Relaxed structures: P63/mmc Nb4AlC3(0001) on P212121 BaGeO3(001)

6 cells of Nb4AlC3(0001) on 2 of BaGeO3(001), with [1-100] along [010]; the film is strained by +5.0% and −2.3% in the plane and −0.8% along its normal. The learned potential PET-MAD placed the film on the substrate, for up to three pairs of terminations. DFT then relaxed up to 6 Å on each side of the interface, with the rest of the substrate held and the rest of the film rigid, and the same atoms of each slab alone.

The interface (6 Al, 12 Ba, 18 C, 12 Ge, 24 Nb and 36 O atoms), relaxed in r2SCAN+rVV10:
108
Lattice="0 5.7 0 -9.1875 0 0 0 0 43.2" pbc="T T F"
O -8.109 5.239 7
O -3.515 5.239 7
Ba -5.884 1.008 7.404
Ba -1.291 1.008 7.404
O -8.113 2.298 7.932
O -3.519 2.298 7.932
Ge -8.403 3.985 8.115
Ge -3.809 3.985 8.115
O -5.606 4.011 8.454
O -1.013 4.011 8.454
O -7.906 4.425 9.815
O -3.312 4.425 9.815
Ge -6.128 4.561 10.083
Ge -1.535 4.561 10.083
O -5.834 0.567 10.168
O -1.24 0.567 10.168
Ba -8.19 1.796 10.888
Ba -3.597 1.796 10.888
O -5.782 3.496 11.388
O -1.189 3.496 11.388
O -8.018 0.644 13.262
O -3.424 0.644 13.262
Ba -5.633 4.665 13.738
Ba -1.04 4.665 13.738
O -7.992 3.449 14.392
O -3.398 3.449 14.392
Ge -7.7 1.754 14.541
Ge -3.106 1.754 14.541
O -5.915 1.648 14.859
O -1.322 1.648 14.859
O -8.212 1.202 16.183
O -3.618 1.202 16.183
Ge -5.403 1.097 16.501
Ge -0.809 1.097 16.501
O -5.695 5.101 16.65
O -1.101 5.101 16.65
Ba -7.93 3.885 17.304
Ba -3.337 3.885 17.304
O -5.721 2.206 17.781
O -1.127 2.206 17.781
O -3.512 4.949 19.732
O -8.095 4.967 19.715
Ba -5.853 0.846 20.007
Ba -1.265 0.961 20.109
O -7.908 2.176 20.733
O -3.655 2.168 20.749
Ge -8.329 3.829 20.993
Ge -3.849 3.861 21.032
O -0.917 3.687 21.307
O -5.557 4.176 21.533
O -1.165 0.36 22.675
O -3.222 4.263 22.655
O -7.852 4.382 22.658
Ge -1.435 4.37 22.924
Ge -6.129 4.433 23.25
Ba -8.225 1.519 23.485
Ba -3.441 1.468 23.486
O -5.805 0.328 23.835
O -1.11 3.147 24.091
O -5.859 3.157 24.412
Nb -5.805 0.418 26.335
Nb -1.204 3.269 26.299
Nb -7.283 3.302 26.389
Nb -4.316 3.306 26.383
Nb -8.87 0.45 26.466
Nb -2.73 0.456 26.465
C -5.8 2.294 27.491
C -8.861 2.364 27.508
C -2.741 2.373 27.508
C -1.209 5.125 27.507
C -7.316 5.175 27.523
C -4.287 5.178 27.512
Nb -7.325 1.372 28.82
Nb -4.278 1.371 28.82
Nb -1.209 1.382 28.832
Nb -8.871 4.21 28.813
Nb -5.8 4.214 28.825
Nb -2.734 4.213 28.811
C -8.865 0.401 30.157
C -5.801 0.397 30.154
C -2.738 0.403 30.158
C -7.332 3.249 30.155
C -4.271 3.249 30.155
C -1.208 3.253 30.152
Nb -8.864 2.28 31.464
Nb -5.801 2.28 31.464
Nb -2.739 2.28 31.464
Nb -7.332 5.13 31.464
Nb -4.27 5.13 31.464
Nb -1.208 5.13 31.464
C -7.333 1.319 32.76
C -4.271 1.319 32.76
C -1.208 1.319 32.76
C -8.864 4.17 32.76
C -5.802 4.17 32.76
C -2.739 4.17 32.76
Nb -8.865 0.354 33.921
Nb -5.802 0.354 33.921
Nb -2.74 0.354 33.921
Nb -7.333 3.204 33.921
Nb -4.271 3.204 33.921
Nb -1.208 3.204 33.921
Al -8.857 2.232 36.115
Al -5.795 2.232 36.115
Al -2.732 2.232 36.115
Al -7.326 5.082 36.115
Al -4.263 5.082 36.115
Al -1.201 5.082 36.115

The strained slab of P63/mmc Nb4AlC3(0001) alone (6 Al, 18 C and 24 Nb atoms), relaxed in r2SCAN+rVV10:
48
Lattice="0 5.7 0 -9.1875 0 0 0 0 23.04" pbc="T T F"
Nb -8.862 0.379 6.669
Nb -5.799 0.379 6.669
Nb -2.737 0.379 6.669
Nb -7.33 3.229 6.669
Nb -4.268 3.229 6.669
Nb -1.206 3.229 6.669
C -8.862 2.262 7.768
C -5.799 2.262 7.768
C -2.737 2.262 7.768
C -7.33 5.112 7.768
C -4.268 5.112 7.768
C -1.205 5.112 7.768
Nb -7.33 1.299 9.094
Nb -4.268 1.299 9.094
Nb -1.206 1.299 9.094
Nb -8.862 4.149 9.094
Nb -5.799 4.149 9.094
Nb -2.737 4.149 9.094
C -8.862 0.333 10.426
C -5.799 0.333 10.426
C -2.737 0.333 10.425
C -7.33 3.182 10.425
C -4.268 3.182 10.425
C -1.206 3.182 10.425
Nb -8.861 2.21 11.731
Nb -5.799 2.21 11.731
Nb -2.736 2.21 11.731
Nb -7.33 5.06 11.731
Nb -4.268 5.06 11.731
Nb -1.205 5.06 11.731
C -7.331 1.249 13.028
C -4.268 1.249 13.028
C -1.206 1.249 13.028
C -8.862 4.099 13.028
C -5.8 4.099 13.028
C -2.737 4.099 13.028
Nb -8.862 0.284 14.189
Nb -5.8 0.284 14.189
Nb -2.737 0.284 14.189
Nb -7.331 3.134 14.189
Nb -4.269 3.134 14.189
Nb -1.206 3.134 14.189
Al -8.855 2.162 16.383
Al -5.792 2.162 16.383
Al -2.73 2.162 16.383
Al -7.324 5.012 16.383
Al -4.261 5.012 16.383
Al -1.199 5.012 16.383

The interface (6 Al, 12 Ba, 18 C, 12 Ge, 24 Nb and 36 O atoms), relaxed in r2SCAN+rVV10:
108
Lattice="0 5.7 0 -9.1875 0 0 0 0 43.2" pbc="T T F"
O -8.109 5.239 7.061
O -3.515 5.239 7.061
Ba -5.884 1.008 7.464
Ba -1.291 1.008 7.464
O -8.113 2.298 7.992
O -3.519 2.298 7.992
Ge -8.403 3.985 8.175
Ge -3.809 3.985 8.175
O -5.606 4.011 8.514
O -1.013 4.011 8.514
O -7.906 4.425 9.876
O -3.312 4.425 9.876
Ge -6.128 4.561 10.143
Ge -1.535 4.561 10.143
O -5.834 0.567 10.228
O -1.24 0.567 10.228
Ba -8.19 1.796 10.948
Ba -3.597 1.796 10.948
O -5.782 3.496 11.448
O -1.189 3.496 11.448
O -8.018 0.644 13.322
O -3.424 0.644 13.322
Ba -5.633 4.665 13.798
Ba -1.04 4.665 13.798
O -7.992 3.449 14.453
O -3.398 3.449 14.453
Ge -7.7 1.754 14.602
Ge -3.106 1.754 14.602
O -5.915 1.648 14.919
O -1.322 1.648 14.919
O -8.212 1.202 16.244
O -3.618 1.202 16.244
Ge -5.403 1.097 16.561
Ge -0.809 1.097 16.561
O -5.695 5.101 16.71
O -1.101 5.101 16.71
Ba -7.93 3.885 17.364
Ba -3.337 3.885 17.364
O -5.721 2.206 17.841
O -1.127 2.206 17.841
O -8.14 5.028 19.731
O -3.561 4.95 19.85
Ba -5.82 0.942 20.167
Ba -1.278 0.936 20.158
O -8.056 2.231 20.698
O -3.467 2.147 20.793
Ge -8.412 3.892 20.991
Ge -3.772 3.81 21.125
O -0.954 3.828 21.502
O -5.512 3.712 21.637
O -7.87 4.49 22.602
O -3.188 4.263 22.78
O -5.742 0.509 22.889
O -1.219 0.546 22.875
Ge -6.138 4.548 23.103
Ge -1.429 4.548 23.112
Ba -8.149 1.701 23.427
Ba -3.566 1.649 23.657
O -0.838 3.498 24.407
O -6.15 3.428 24.463
Al -0.648 3.705 26.248
Al -6.382 3.661 26.284
Al -3.5 4.359 26.282
Al -8.071 0.504 26.42
Al -5.34 0.654 26.422
Al -1.729 0.653 26.402
Nb -3.506 1.739 28.449
Nb -0.424 1.782 28.529
Nb -8.097 4.59 28.542
Nb -6.588 1.781 28.556
Nb -5.051 4.603 28.584
Nb -1.959 4.605 28.587
C -8.106 2.712 29.744
C -5.024 2.704 29.71
C -1.983 2.701 29.705
C -6.578 5.571 29.746
C -3.506 5.595 29.725
C -0.432 5.577 29.737
Nb -8.102 0.816 31.018
Nb -5.035 0.833 31.006
Nb -1.976 0.835 30.999
Nb -6.571 3.667 31.031
Nb -3.506 3.65 31.012
Nb -0.442 3.663 31.028
C -6.569 1.794 32.342
C -3.506 1.794 32.342
C -0.444 1.794 32.342
C -8.1 4.644 32.342
C -5.037 4.644 32.342
C -1.975 4.644 32.342
Nb -8.1 2.767 33.627
Nb -5.038 2.767 33.627
Nb -1.975 2.767 33.627
Nb -6.569 5.617 33.627
Nb -3.506 5.617 33.627
Nb -0.444 5.617 33.627
C -8.1 0.873 34.986
C -5.037 0.873 34.986
C -1.975 0.873 34.986
C -6.569 3.723 34.986
C -3.506 3.723 34.986
C -0.444 3.723 34.986
Nb -6.567 1.837 36.083
Nb -3.505 1.837 36.083
Nb -0.442 1.837 36.083
Nb -8.098 4.687 36.083
Nb -5.036 4.687 36.083
Nb -1.973 4.687 36.083

The strained slab of P63/mmc Nb4AlC3(0001) alone (6 Al, 18 C and 24 Nb atoms), relaxed in r2SCAN+rVV10:
48
Lattice="0 5.7 0 -9.1875 0 0 0 0 23.04" pbc="T T F"
Al -8.101 0.722 6.627
Al -5.038 0.723 6.627
Al -1.976 0.724 6.627
Al -6.57 3.574 6.627
Al -3.506 3.573 6.627
Al -0.445 3.575 6.627
Nb -6.57 1.713 8.843
Nb -3.508 1.713 8.843
Nb -0.445 1.713 8.843
Nb -8.101 4.563 8.843
Nb -5.039 4.563 8.843
Nb -1.977 4.563 8.843
C -8.101 2.676 10.03
C -5.039 2.676 10.03
C -1.977 2.676 10.03
C -6.57 5.526 10.03
C -3.508 5.526 10.03
C -0.445 5.526 10.03
Nb -8.101 0.779 11.32
Nb -5.039 0.779 11.32
Nb -1.977 0.779 11.32
Nb -6.57 3.629 11.32
Nb -3.508 3.629 11.32
Nb -0.445 3.629 11.32
C -6.57 1.754 12.641
C -3.508 1.754 12.641
C -0.445 1.754 12.641
C -8.101 4.604 12.641
C -5.039 4.604 12.641
C -1.977 4.604 12.641
Nb -8.102 2.727 13.927
Nb -5.039 2.727 13.927
Nb -1.977 2.727 13.927
Nb -6.571 5.577 13.927
Nb -3.508 5.577 13.927
Nb -0.446 5.577 13.927
C -8.101 0.833 15.285
C -5.039 0.833 15.285
C -1.976 0.833 15.285
C -6.57 3.683 15.285
C -3.508 3.683 15.285
C -0.445 3.683 15.285
Nb -6.569 1.797 16.382
Nb -3.506 1.797 16.382
Nb -0.444 1.797 16.382
Nb -8.1 4.647 16.382
Nb -5.037 4.647 16.382
Nb -1.975 4.647 16.382
